Relaxed structures: Fm-3m Ag(100) on Cmcm NiB(010)

1 cell of Ag(100) on 1 of NiB(010), with [01-1] along [100]; the film is strained by +2.5% and +0.7% in the plane and −2.3% along its normal. The learned potential PET-MAD placed the film on the substrate, for up to three pairs of terminations. DFT then relaxed up to 6 Å on each side of the interface, with the rest of the substrate held and the rest of the film rigid, and the same atoms of each slab alone.

The interface (6 Ag, 6 B and 6 Ni atoms), relaxed in r2SCAN+rVV10:
18
Lattice="2.9079 0 0 0 2.959 0 0 0 34.56" pbc="T T F"
Ni 0.002 0.741 6.797
B 1.454 2.22 7.208
B 1.455 0.741 8.236
Ni 2.906 2.22 8.845
Ni 1.452 0.74 10.332
B 0 2.219 10.895
B 2.907 0.74 11.9
Ni 1.454 2.219 12.475
Ni 0 0.74 13.955
B 1.454 2.219 14.572
B 1.454 0.74 15.556
Ni 2.907 2.219 16.064
Ag 1.454 0.74 17.93
Ag 0 2.219 19.915
Ag 1.454 0.739 21.902
Ag 0.001 2.219 23.909
Ag 1.451 0.738 25.914
Ag 2.904 2.219 27.871

The slab of Cmcm NiB(010) alone (6 B and 6 Ni atoms), relaxed in r2SCAN+rVV10:
12
Lattice="2.9079 0 0 0 2.959 0 0 0 22.4" pbc="T T F"
Ni 0.002 0.741 6.602
B 1.454 2.22 7.012
B 1.455 0.741 8.04
Ni 2.906 2.22 8.649
Ni 1.452 0.74 10.137
B 0 2.219 10.699
B 2.907 0.74 11.707
Ni 1.454 2.219 12.28
Ni 0 0.74 13.756
B 1.453 2.22 14.382
B 1.453 0.74 15.411
Ni 2.907 2.22 15.801

The strained slab of Fm-3m Ag(100) alone (6 Ag atoms), relaxed in r2SCAN+rVV10:
6
Lattice="2.9079 0 0 0 2.959 0 0 0 23.04" pbc="T T F"
Ag 1.454 0.739 6.547
Ag 0.001 2.218 8.494
Ag 1.455 0.738 10.494
Ag 0.002 2.218 12.517
Ag 1.453 0.737 14.522
Ag 2.906 2.218 16.48
